Computed properties of Y4As2Te3 (P-43m)

The formula and the starting structure were drawn at random, so another structure may well be more stable.

The geometry is from r2SCAN (our DFT code, 500 eV cutoff) under symmetry constraints. Single-point runs followed with the hybrid HSE06 (VASP). Values from PBE (VASP) and the machine-learned potential PET-MAD-S 1.6 follow a separate relaxation.

Computing times, on virtual CPUs of a shared Intel Xeon (Granite Rapids) server
Method | k-points | One run
r2SCAN (our DFT code) | 4×4×4 | 94 s on 1 CPU
r2SCAN (VASP) | 4×4×4 | not given
PBE (VASP) | 4×4×4 | not given
SCAN (VASP) | 4×4×4 | not given
HSE06 (VASP) | 2×2×2 | not given
PET-MAD-S 1.6 | n/a | under 1 s on 1 CPU
One run is the wall time to compute the 9-atom cell from scratch, at fixed geometry with those k-points, plus any analysis of its bands, orbitals and charges, which differs between methods.

A machine-learned potential finds that this structure, once disturbed, distorts and gains at least 277 meV per atom. Spin-orbit coupling is left out of the properties listed below, though the crystal holds Te.

The crystal is cubic, P-43m (No. 215), with a = 7.002 Å. Its sites are As 1a (0, 0, 0), 1b (1/2, 1/2, 1/2); Y 4e (0.235, 0.235, 0.235); Te 3d (0, 0, 1/2). Y has 2 As at 2.85 to 3.21 and 3 Te at 2.98 Å.

Property | r2SCAN | HSE06 | PBE | PET-MAD-S 1.6
Band gap (eV) | 0.28 | 0.59 | 0.10 | n/a
Formation energy (eV/atom) | −1.067 | n/a | −0.851 | −1.092
Volume per atom (Å³) | 38.14 | n/a | 38.19 | 37.58

The r2SCAN gap is so narrow that the bands may be crossed or inverted.

At 0 K, PET-MAD-S 1.6 finds almost no stiffness against one strain.